Relaxed structures from a DFT study of interstitial Si in Si (Fd-3m)

They can include metastable forms and reference structures, such as a clean host or a free molecule. Learned potentials proposed many of the starting structures, and made any amorphous part.

A periodic cell (Si257, charge +2), relaxed in DD-r2SCAN (8.5% exact exchange):
257
Lattice="-10.8755 10.8755 10.8755 10.8755 -10.8755 10.8755 10.8755 10.8755 -10.8755" pbc="T T T"
Si 9.515 9.514 -9.513
Si 10.875 8.157 -8.155
Si 8.156 10.874 -8.155
Si 9.516 6.799 -6.795
Si 6.797 9.516 -6.797
Si 5.437 5.447 -5.437
Si 10.88 5.443 -5.44
Si 8.156 8.158 -5.438
Si 5.437 10.873 -5.438
Si 8.159 13.59 -5.435
Si 4.083 4.09 -4.074
Si 9.528 4.091 -4.071
Si 14.955 4.078 -4.08
Si 6.798 6.802 -4.076
Si 12.237 6.8 -4.08
Si 4.078 9.516 -4.078
Si 9.515 9.518 -4.08
Si 6.793 12.233 -4.081
Si 4.072 14.942 -4.074
Si 5.429 2.74 -2.697
Si 10.879 2.718 -2.719
Si 2.716 5.442 -2.716
Si 8.155 5.441 -2.719
Si 13.591 5.435 -2.723
Si 5.436 8.158 -2.718
Si 10.872 8.154 -2.723
Si 2.719 10.874 -2.718
Si 8.15 10.873 -2.724
Si 5.44 13.59 -2.716
Si 2.727 16.292 -2.697
Si 14.955 1.357 -1.359
Si 20.39 1.357 -1.358
Si 1.361 4.08 -1.358
Si 12.237 4.077 -1.36
Si 17.678 4.066 -1.371
Si 4.079 6.799 -1.358
Si 9.514 6.8 -1.36
Si 1.361 9.514 -1.36
Si 6.794 9.518 -1.36
Si 4.076 12.233 -1.358
Si 9.503 12.241 -1.371
Si 6.794 14.953 -1.358
Si 4.083 1.363 -1.347
Si 9.528 1.366 -1.347
Si 6.802 4.091 -1.347
Si 1.353 14.942 -1.347
Si 4.072 17.669 -1.347
Si 1.355 20.386 -1.347
Si -0.004 0.002 0.005
Si 5.437 0 0.009
Si 10.88 -0.002 0.006
Si 16.312 -0.001 0.001
Si 2.716 2.722 0.005
Si 8.155 2.718 0.004
Si 13.591 2.714 -0.002
Si 19.031 2.715 0.001
Si 0.003 5.438 0.001
Si 5.434 5.443 0.006
Si 10.866 5.429 -0.008
Si 16.304 5.416 -0.021
Si 13.575 8.139 -0.019
Si 2.719 8.158 0
Si 8.151 8.154 -0.002
Si 0.004 10.878 -0.002
Si 5.436 10.875 0
Si 10.853 10.868 -0.021
Si 2.721 13.589 0.006
Si 8.152 13.594 0.001
Si 0 16.314 0.004
Si 4.078 -1.359 1.365
Si 9.516 -1.358 1.362
Si 14.953 -1.359 1.36
Si 1.362 1.356 1.361
Si 6.798 1.361 1.365
Si 12.237 1.358 1.363
Si 17.673 1.355 1.359
Si -1.348 4.066 1.354
Si 4.079 4.079 1.362
Si 9.514 4.077 1.363
Si 14.959 4.067 1.357
Si 1.364 6.796 1.358
Si 6.795 6.8 1.363
Si 12.225 6.788 1.351
Si -1.348 9.511 1.356
Si 4.078 9.516 1.36
Si 9.503 9.522 1.356
Si 1.361 12.232 1.363
Si 6.792 12.237 1.358
Si -1.359 14.955 1.363
Si 4.076 14.953 1.362
Si 1.358 17.671 1.365
Si 5.437 -2.718 2.722
Si 10.875 -2.718 2.72
Si 16.312 -2.717 2.72
Si 2.719 0 2.722
Si 8.156 -0.001 2.72
Si 13.594 -0.003 2.72
Si 0.005 2.713 2.722
Si 5.436 2.719 2.72
Si 10.872 2.714 2.717
Si 16.313 2.71 2.719
Si -2.698 5.416 2.728
Si 2.719 5.438 2.72
Si 8.151 5.435 2.717
Si 13.575 5.418 2.701
Si 10.855 8.139 2.701
Si 0.008 8.157 2.719
Si 5.435 8.157 2.72
Si -2.7 10.893 2.701
Si 2.721 10.875 2.72
Si 8.147 10.876 2.719
Si 0.004 13.597 2.717
Si 5.436 13.595 2.72
Si -2.717 16.318 2.717
Si 2.719 16.313 2.72
Si 4.078 -4.079 4.079
Si 9.515 -4.076 4.077
Si 14.953 -4.073 4.079
Si 1.358 -1.359 4.079
Si 6.797 -1.359 4.079
Si 12.234 -1.359 4.079
Si -1.359 1.357 4.077
Si 4.078 1.36 4.079
Si 9.514 1.357 4.081
Si 14.953 1.354 4.079
Si 1.361 4.078 4.077
Si 6.794 4.078 4.081
Si 12.231 4.067 4.084
Si 17.676 4.067 4.073
Si 14.953 6.744 4.079
Si -1.348 6.794 4.073
Si 4.078 6.797 4.079
Si 9.504 6.794 4.085
Si -4.026 9.516 4.079
Si 1.364 9.516 4.079
Si 6.791 9.516 4.079
Si 12.181 9.516 4.079
Si -1.348 12.239 4.084
Si 4.078 12.235 4.079
Si 9.504 12.239 4.073
Si -4.076 14.966 4.084
Si 1.361 14.955 4.081
Si 5.436 -5.438 5.437
Si 10.872 -5.433 5.441
Si 2.718 -2.718 5.436
Si 8.156 -2.718 5.437
Si 13.594 -2.716 5.438
Si -0.001 -0.001 5.437
Si 5.437 0 5.435
Si 10.874 -0.001 5.437
Si 2.719 2.719 5.437
Si 8.15 2.714 5.436
Si 13.594 2.71 5.438
Si 0.004 5.435 5.44
Si 5.436 5.438 5.437
Si 10.853 5.416 5.43
Si 2.721 8.157 5.438
Si 8.147 8.157 5.439
Si 0.008 10.876 5.439
Si 5.434 10.875 5.438
Si -2.698 13.616 5.43
Si 2.719 13.595 5.437
Si 8.151 13.597 5.441
Si -5.42 5.418 5.456
Si -2.699 8.139 5.456
Si 13.534 8.097 5.498
Si -5.378 10.935 5.498
Si 9.514 -6.796 6.795
Si 6.798 -4.08 6.793
Si 12.237 -4.077 6.794
Si 4.078 -1.359 6.792
Si 9.516 -1.361 6.796
Si 1.357 1.361 6.792
Si 6.793 1.356 6.796
Si 12.233 1.355 6.799
Si -1.359 4.077 6.795
Si 4.076 4.079 6.795
Si 9.503 4.066 6.804
Si -4.07 6.788 6.807
Si 1.36 6.801 6.794
Si 6.792 6.796 6.799
Si -1.348 9.522 6.801
Si 4.078 9.516 6.798
Si 9.504 9.511 6.801
Si 1.364 12.236 6.799
Si 6.795 12.232 6.795
Si 12.169 6.731 6.864
Si -6.797 9.516 6.85
Si -4.013 12.301 6.864
Si 5.437 -2.719 8.148
Si 2.718 0 8.148
Si 10.866 -8.148 8.166
Si 8.155 -5.437 8.153
Si 10.88 -2.717 8.152
Si 8.159 0.002 8.152
Si 0 2.718 8.153
Si 5.439 2.722 8.152
Si 10.876 2.715 8.157
Si -2.711 5.429 8.166
Si 2.721 5.443 8.152
Si 8.152 5.439 8.157
Si -5.42 8.139 8.177
Si 0.004 8.155 8.16
Si 5.436 8.158 8.158
Si 10.854 8.165 8.179
Si -8.175 10.893 8.177
Si -2.698 10.868 8.179
Si 2.719 10.875 8.158
Si 8.151 10.878 8.16
Si 5.435 13.589 8.152
Si 4.083 -4.082 9.505
Si 9.528 -4.085 9.504
Si 1.355 -1.354 9.505
Si 6.8 -1.365 9.505
Si 4.072 1.363 9.504
Si 9.517 1.357 9.515
Si 1.353 4.091 9.504
Si 6.794 4.079 9.516
Si -1.359 6.8 9.518
Si 4.076 6.799 9.516
Si 9.503 6.791 9.529
Si -4.075 9.522 9.528
Si 1.361 9.518 9.518
Si 6.795 9.515 9.518
Si 8.177 -2.711 10.854
Si 5.455 0.019 10.856
Si 2.727 2.74 10.854
Si 8.165 2.727 10.868
Si -5.436 5.435 10.881
Si 0 5.442 10.877
Si 5.439 5.442 10.873
Si -8.157 8.157 10.885
Si -2.717 8.155 10.881
Si 2.719 8.158 10.876
Si 8.151 8.159 10.881
Si 6.863 -4.145 12.169
Si 4.078 -1.359 12.182
Si 1.293 1.426 12.169
Si 6.806 1.369 12.226
Si -1.372 4.091 12.229
Si 4.072 4.09 12.232
Si -4.082 6.801 12.237
Si 1.357 6.802 12.234
Si 6.793 6.799 12.239
Si 5.497 -2.779 13.535
Si 2.658 0.06 13.535
Si -0.022 2.74 13.603
Si 5.455 2.739 13.577
Si -2.725 5.443 13.597
Si 2.718 5.447 13.595
Si 1.355 4.09 14.949
Si 4.076 -1.36 14.953
Si 4.078 1.413 14.955
Si -4.081 4.079 14.953
Si -0.021 0.019 16.332
Si 2.7 2.738 16.332
Si 1.35 1.369 17.683

A periodic cell (Si257), relaxed in DD-r2SCAN (8.5% exact exchange):
257
Lattice="-10.8755 10.8755 10.8755 10.8755 -10.8755 10.8755 10.8755 10.8755 -10.8755" pbc="T T T"
Si 9.515 9.516 -9.517
Si 10.876 8.158 -8.157
Si 9.519 6.8 -6.798
Si 9.514 12.235 -6.801
Si 5.439 5.438 -5.436
Si 10.882 5.443 -5.438
Si 8.151 8.155 -5.445
Si 10.871 10.876 -5.442
Si 8.153 13.594 -5.444
Si 5.44 16.305 -5.435
Si 4.086 4.084 -4.064
Si 9.528 4.089 -4.073
Si 6.797 6.798 -4.078
Si 12.238 6.8 -4.08
Si 9.505 9.517 -4.091
Si 6.767 12.238 -4.108
Si 8.108 10.871 -2.766
Si 5.45 2.728 -2.7
Si 10.881 2.719 -2.715
Si 16.314 2.719 -2.719
Si 2.72 5.44 -2.711
Si 8.159 5.441 -2.716
Si 13.594 5.425 -2.733
Si 5.429 8.155 -2.724
Si 10.866 8.159 -2.732
Si 5.431 13.594 -2.722
Si 2.719 16.301 -2.705
Si 4.084 1.364 -1.352
Si 14.955 1.359 -1.36
Si 20.391 1.358 -1.36
Si 1.36 4.08 -1.355
Si 12.239 4.077 -1.361
Si 4.077 6.8 -1.356
Si 9.516 6.802 -1.359
Si 14.947 6.783 -1.378
Si 1.358 9.516 -1.359
Si 6.784 9.517 -1.37
Si 12.202 9.538 -1.375
Si 4.074 12.235 -1.361
Si 9.434 12.258 -1.44
Si 1.358 14.945 -1.351
Si 6.784 14.964 -1.364
Si 9.545 1.363 -1.329
Si 6.802 4.089 -1.346
Si 10.783 10.927 -0.092
Si 0 0 0
Si 5.441 0 0.005
Si 10.893 -0.001 0.019
Si 2.719 2.72 0.003
Si 8.159 2.719 0.007
Si 13.598 2.719 0
Si -0.001 5.439 0.002
Si 5.437 5.443 0.007
Si 10.872 5.43 -0.003
Si 2.717 8.158 0.001
Si 8.143 8.159 -0.008
Si 13.553 8.151 -0.027
Si -0.001 10.876 0
Si 5.432 10.876 -0.003
Si 2.717 13.589 0.006
Si 8.137 13.603 -0.013
Si 0.001 16.315 0
Si 9.499 9.538 1.328
Si 4.078 -1.359 1.36
Si 9.52 -1.36 1.365
Si 14.954 -1.361 1.359
Si 1.362 1.356 1.36
Si 6.798 1.359 1.364
Si 12.243 1.363 1.369
Si 17.673 1.359 1.358
Si -1.352 4.07 1.359
Si 4.078 4.079 1.362
Si 9.514 4.077 1.364
Si 14.959 4.079 1.354
Si 1.359 6.798 1.36
Si 6.794 6.8 1.363
Si 12.233 6.78 1.359
Si -1.359 9.516 1.36
Si 4.077 9.516 1.359
Si 1.359 12.231 1.363
Si 6.789 12.24 1.353
Si -1.356 14.956 1.361
Si 4.075 14.955 1.36
Si 1.359 17.674 1.36
Si 5.436 -2.717 2.72
Si 10.876 -2.721 2.722
Si 2.718 -0.003 2.719
Si 8.157 -0.001 2.722
Si 13.594 -0.002 2.719
Si 19.03 -0.001 2.716
Si 0.005 2.714 2.718
Si 5.432 2.714 2.721
Si 10.875 2.719 2.723
Si 16.313 2.719 2.715
Si -2.705 5.426 2.719
Si 2.718 5.439 2.719
Si 8.142 5.425 2.719
Si 13.594 5.424 2.719
Si 0.001 8.158 2.718
Si 5.436 8.158 2.72
Si 10.848 8.151 2.678
Si -2.708 10.875 2.729
Si 2.718 10.872 2.719
Si 8.145 10.875 2.709
Si 0.003 13.596 2.72
Si 5.434 13.596 2.718
Si -2.712 16.316 2.721
Si 2.718 16.314 2.719
Si 4.078 -4.078 4.078
Si 14.954 -4.079 4.08
Si 1.358 -1.359 4.078
Si 6.797 -1.36 4.08
Si 12.233 -1.361 4.08
Si 17.668 -1.36 4.073
Si 4.074 1.356 4.079
Si 9.515 1.359 4.081
Si 14.945 1.363 4.07
Si 1.359 4.079 4.076
Si 6.788 4.07 4.079
Si 12.229 4.079 4.084
Si -1.358 6.8 4.075
Si 4.077 6.798 4.078
Si 9.497 6.783 4.072
Si 14.954 6.78 4.079
Si -4.063 9.538 4.111
Si 1.359 9.516 4.079
Si 6.795 9.516 4.078
Si -1.353 12.24 4.085
Si 4.078 12.231 4.075
Si 9.5 12.24 4.069
Si -4.065 14.96 4.087
Si 1.361 14.955 4.079
Si 6.793 14.956 4.078
Si 12.152 9.426 4.161
Si 5.436 -5.436 5.438
Si 10.874 -5.439 5.439
Si 2.719 -2.717 5.437
Si 8.156 -2.721 5.437
Si 13.591 -2.722 5.437
Si 5.437 0 5.438
Si 10.873 -0.001 5.44
Si 16.294 -0.001 5.42
Si 2.717 2.72 5.435
Si 8.156 2.719 5.44
Si 13.59 2.719 5.438
Si 0 5.443 5.431
Si 5.438 5.439 5.437
Si 10.874 5.445 5.439
Si -2.706 8.159 5.447
Si 2.719 8.158 5.437
Si 8.155 8.153 5.433
Si 0.004 10.876 5.442
Si 5.438 10.876 5.438
Si 2.72 13.589 5.433
Si -5.346 10.927 5.531
Si -2.701 13.603 5.451
Si 9.515 -6.797 6.798
Si 6.797 -4.077 6.798
Si 12.236 -4.081 6.798
Si 4.078 -1.359 6.796
Si 9.513 -1.362 6.8
Si 14.948 -1.36 6.793
Si 1.352 1.364 6.79
Si 6.797 1.358 6.798
Si 12.232 1.359 6.798
Si -1.365 4.089 6.785
Si 4.077 4.08 6.794
Si 9.518 4.08 6.795
Si 14.949 4.077 6.799
Si -4.079 6.802 6.797
Si 1.36 6.8 6.794
Si 6.797 6.799 6.798
Si 12.241 6.783 6.816
Si -6.766 9.538 6.814
Si -1.347 9.517 6.809
Si 4.079 9.516 6.798
Si 9.522 9.509 6.791
Si 1.363 12.235 6.799
Si 6.797 12.233 6.798
Si 4.079 14.945 6.789
Si -3.997 12.259 6.879
Si 2.708 -0.001 8.145
Si -0.014 2.728 8.138
Si 2.716 5.44 8.15
Si 10.874 -8.153 8.162
Si 8.155 -5.437 8.158
Si 5.432 -2.722 8.156
Si 10.876 -2.721 8.157
Si 8.152 -0.003 8.161
Si 13.591 -0.001 8.156
Si 5.438 2.722 8.152
Si 10.873 2.719 8.157
Si -2.722 5.441 8.154
Si 8.157 5.438 8.156
Si -5.43 8.159 8.17
Si 0.007 8.155 8.162
Si 5.436 8.155 8.157
Si 10.88 8.153 8.158
Si -8.147 10.875 8.168
Si -2.671 10.871 8.205
Si 2.721 10.875 8.158
Si 8.161 10.872 8.152
Si 6.795 -6.795 9.518
Si 9.515 -4.077 9.516
Si 6.79 -1.366 9.523
Si 4.068 1.365 9.501
Si 9.515 1.358 9.516
Si 1.35 4.084 9.502
Si 6.797 4.078 9.516
Si -6.801 6.8 9.519
Si -1.361 6.798 9.516
Si 4.076 6.795 9.516
Si 9.515 6.799 9.516
Si -9.517 9.516 9.518
Si -4.068 9.517 9.529
Si 1.364 9.516 9.521
Si 6.799 9.513 9.514
Si 8.156 -8.157 10.874
Si 5.438 -5.431 10.875
Si 8.157 -2.722 10.881
Si 5.446 0.036 10.867
Si 2.726 2.738 10.854
Si 8.161 2.722 10.875
Si -5.445 5.443 10.876
Si -0.003 5.438 10.874
Si 5.438 5.437 10.875
Si -8.158 8.158 10.877
Si -2.714 8.155 10.884
Si 2.721 8.154 10.877
Si 8.156 8.155 10.877
Si 5.439 10.874 10.874
Si 1.246 1.447 12.122
Si 6.815 -4.092 12.242
Si 4.16 -1.449 12.153
Si 6.812 1.364 12.244
Si -1.374 4.084 12.227
Si 4.076 4.079 12.237
Si -4.083 6.8 12.236
Si 1.358 6.796 12.234
Si 6.797 6.795 12.237
Si 1.876 -0.694 12.753
Si 5.464 -2.725 13.635
Si -0.023 2.738 13.602
Si 5.459 2.738 13.587
Si -2.727 5.44 13.593
Si 2.718 5.439 13.595
Si 5.436 8.154 13.592
Si 3.56 -0.694 14.436
Si 6.798 -6.799 14.949
Si 1.36 4.079 14.953
Si -1.361 6.795 14.953
Si 4.191 1.446 15.067
Si 2.759 -2.725 16.34
Si -0.009 0.036 16.322
Si -2.724 2.722 16.315
Si 2.711 2.738 16.336
Si 1.368 1.364 17.688

A periodic cell (Si257, charge -1, net moment 1 μB), relaxed in DD-r2SCAN (8.5% exact exchange):
257
Lattice="-10.8755 10.8755 10.8755 10.8755 -10.8755 10.8755 10.8755 10.8755 -10.8755" pbc="T T T"
Si 8.154 10.873 -8.156
Si 14.95 6.798 -6.798
Si 12.232 9.513 -6.798
Si 9.516 12.231 -6.798
Si 5.427 5.43 -5.429
Si 16.309 5.437 -5.439
Si 8.152 8.155 -5.438
Si 13.591 8.155 -5.438
Si 10.873 10.873 -5.438
Si 8.156 13.591 -5.439
Si 6.794 6.793 -4.08
Si 12.234 6.792 -4.081
Si 9.511 9.516 -4.081
Si 6.788 12.235 -4.085
Si 4.069 4.096 -4.046
Si 5.441 2.723 -2.714
Si 10.874 2.718 -2.719
Si 8.155 5.437 -2.718
Si 13.597 5.425 -2.729
Si 2.721 5.456 -2.697
Si 5.436 8.156 -2.719
Si 10.872 8.154 -2.726
Si 2.718 10.876 -2.719
Si 8.143 10.878 -2.729
Si 5.429 13.596 -2.724
Si 2.716 16.295 -2.697
Si 4.081 1.363 -1.36
Si 14.953 1.358 -1.359
Si 20.389 1.357 -1.357
Si 1.361 4.08 -1.357
Si 6.797 4.079 -1.355
Si 12.235 4.076 -1.362
Si 17.676 4.068 -1.369
Si 9.516 6.797 -1.361
Si 14.961 6.778 -1.379
Si 1.36 9.517 -1.359
Si 6.795 9.517 -1.362
Si 12.233 9.515 -1.376
Si 4.076 12.234 -1.359
Si 9.496 12.243 -1.379
Si 6.786 14.958 -1.369
Si 4.075 17.671 -1.358
Si 9.529 1.36 -1.345
Si 4.078 6.81 -1.345
Si 1.359 14.941 -1.345
Si 5.438 0.004 0
Si 10.885 0.002 0.01
Si 16.303 -0.002 0.01
Si 2.722 2.72 0
Si 8.161 2.724 0.005
Si 13.596 2.719 0
Si 19.034 2.714 0.001
Si 0.004 5.435 0.001
Si 5.442 5.443 0.005
Si 10.879 5.44 -0.002
Si 13.587 8.131 -0.041
Si 2.72 8.167 0.01
Si 8.158 8.161 -0.002
Si -0.001 10.874 0
Si 5.437 10.877 0
Si 10.849 10.868 -0.041
Si 2.716 13.584 0.01
Si -0.006 16.308 0.005
Si 5.432 16.316 0.001
Si 2.715 19.031 0
Si -0.001 21.747 0
Si 4.07 -1.352 1.357
Si 9.517 -1.358 1.36
Si 14.947 -1.362 1.366
Si 20.388 -1.362 1.36
Si 1.366 1.352 1.357
Si 6.799 1.362 1.36
Si 12.241 1.362 1.366
Si 17.671 1.358 1.361
Si -1.334 4.053 1.359
Si 4.08 4.081 1.36
Si 9.521 4.084 1.363
Si 14.958 4.078 1.355
Si 1.361 6.799 1.361
Si 6.803 6.802 1.363
Si 12.247 6.794 1.354
Si 4.08 9.523 1.366
Si 9.512 9.529 1.354
Si 1.357 12.228 1.366
Si 6.796 12.24 1.355
Si 4.076 14.952 1.36
Si 1.356 17.67 1.36
Si 5.421 -2.703 2.72
Si 10.874 -2.719 2.719
Si 2.718 0 2.72
Si 8.158 0.003 2.719
Si 13.594 0 2.725
Si 0.016 2.703 2.72
Si 5.443 2.724 2.72
Si 10.88 2.724 2.721
Si 16.314 2.718 2.719
Si -2.677 5.396 2.723
Si 2.721 5.44 2.719
Si 13.605 5.437 2.72
Si 8.171 5.452 2.726
Si 0 8.155 2.719
Si 5.443 8.162 2.721
Si 10.887 8.169 2.691
Si -2.719 10.864 2.72
Si 2.718 10.876 2.725
Si 8.156 10.887 2.72
Si -0.006 13.589 2.721
Si 5.437 13.596 2.719
Si 2.715 16.311 2.719
Si -0.006 19.027 2.72
Si 9.511 -4.073 4.079
Si 6.796 -1.356 4.078
Si 12.236 -1.362 4.078
Si 17.668 -1.362 4.077
Si 4.08 1.362 4.078
Si 9.519 1.362 4.077
Si 14.952 1.361 4.078
Si -4.075 4.073 4.079
Si 1.362 4.078 4.078
Si 6.804 4.086 4.079
Si 12.237 4.086 4.08
Si -1.355 6.793 4.079
Si 4.08 6.801 4.077
Si 9.536 6.818 4.084
Si 1.357 9.517 4.078
Si 6.804 9.519 4.08
Si 12.194 9.476 4.138
Si -1.368 12.232 4.08
Si 4.08 12.234 4.078
Si 1.356 14.95 4.077
Si -1.368 17.665 4.079
Si 8.156 -2.715 5.437
Si 13.595 -2.722 5.437
Si 5.439 0.002 5.437
Si 10.88 0.001 5.434
Si 16.308 -0.001 5.434
Si 2.721 2.72 5.437
Si 8.16 2.721 5.437
Si 13.593 2.722 5.437
Si 0.003 5.438 5.437
Si 5.439 5.442 5.437
Si 10.885 5.446 5.447
Si 16.311 5.435 5.433
Si -2.717 8.158 5.433
Si 2.719 8.162 5.434
Si 8.164 8.166 5.447
Si -0.004 10.876 5.437
Si 5.441 10.875 5.437
Si -2.727 13.585 5.447
Si 2.717 13.589 5.434
Si 8.153 13.593 5.433
Si -0.003 16.309 5.437
Si 13.609 8.137 5.451
Si -5.418 10.86 5.451
Si 10.855 10.891 5.451
Si 6.8 -4.082 6.793
Si 12.238 -4.08 6.798
Si 4.08 -1.362 6.793
Si 9.524 -1.359 6.791
Si 14.952 -1.361 6.796
Si 1.357 1.361 6.793
Si 6.801 1.36 6.795
Si 12.236 1.361 6.796
Si -1.364 4.082 6.793
Si 4.078 4.083 6.795
Si 9.518 4.082 6.795
Si 14.95 4.08 6.798
Si -4.083 6.801 6.791
Si 1.359 6.806 6.791
Si 6.8 6.8 6.795
Si 12.243 6.779 6.829
Si -6.798 9.517 6.807
Si -1.362 9.52 6.798
Si 4.079 9.517 6.796
Si 9.497 9.525 6.829
Si -4.061 12.226 6.829
Si 1.358 12.234 6.796
Si 6.798 12.231 6.798
Si 4.078 14.945 6.791
Si -1.364 14.951 6.795
Si 5.441 -2.723 8.149
Si 2.718 0 8.147
Si 8.169 -0.003 8.146
Si -0.005 2.723 8.149
Si 5.44 2.722 8.149
Si 2.715 5.451 8.146
Si 10.877 -8.159 8.16
Si 8.161 -5.443 8.151
Si 10.883 -2.72 8.152
Si 10.876 2.72 8.157
Si -2.725 5.443 8.151
Si 8.157 5.439 8.157
Si -5.441 8.159 8.16
Si -0.002 8.164 8.152
Si 5.438 8.158 8.157
Si 10.871 8.152 8.162
Si -8.157 10.876 8.166
Si -2.702 10.878 8.178
Si 2.718 10.876 8.156
Si 8.138 10.873 8.178
Si 5.438 13.587 8.152
Si 9.526 -4.083 9.507
Si 6.816 -1.367 9.497
Si 4.079 1.36 9.499
Si 9.517 1.359 9.514
Si 1.351 4.097 9.497
Si 6.796 4.078 9.515
Si -1.364 6.808 9.507
Si 4.077 6.799 9.514
Si 9.515 6.797 9.52
Si -4.077 9.518 9.518
Si 1.359 9.517 9.517
Si 6.783 9.516 9.531
Si 12.231 9.513 9.516
Si 5.463 0.007 10.835
Si 2.725 2.745 10.835
Si 5.449 -5.451 10.866
Si 8.17 -2.731 10.866
Si -2.733 2.731 10.866
Si 8.154 2.715 10.873
Si 5.433 5.436 10.873
Si -0.013 5.451 10.866
Si -2.722 8.162 10.877
Si 2.716 8.157 10.875
Si 8.151 8.151 10.88
Si 4.195 -1.476 12.11
Si 1.242 1.476 12.11
Si 6.868 -4.15 12.219
Si 9.516 -1.364 12.231
Si 6.8 1.347 12.23
Si -1.431 4.15 12.219
Si 4.065 4.082 12.23
Si 9.509 4.073 12.239
Si -4.105 6.823 12.235
Si 1.354 6.798 12.231
Si 6.792 6.791 12.239
Si 5.514 -2.796 13.546
Si -0.077 2.795 13.546
Si 5.425 2.707 13.567
Si 2.707 5.438 13.596
Si 8.141 5.423 13.602
Si -2.762 5.48 13.598
Si 5.432 8.151 13.597
Si 3.573 -0.855 14.215
Si 1.864 0.855 14.214
Si 4.097 -4.074 14.936
Si 6.792 -1.379 14.936
Si -1.356 1.379 14.936
Si 1.34 4.074 14.936
Si 4.118 1.4 15.013
Si -4.084 4.082 14.955
Si 6.776 4.058 14.96
Si 4.075 6.79 14.955
Si 2.703 2.739 16.327
Si 0.001 5.44 16.308
Si 1.359 1.359 17.683
Si -1.356 4.074 17.667
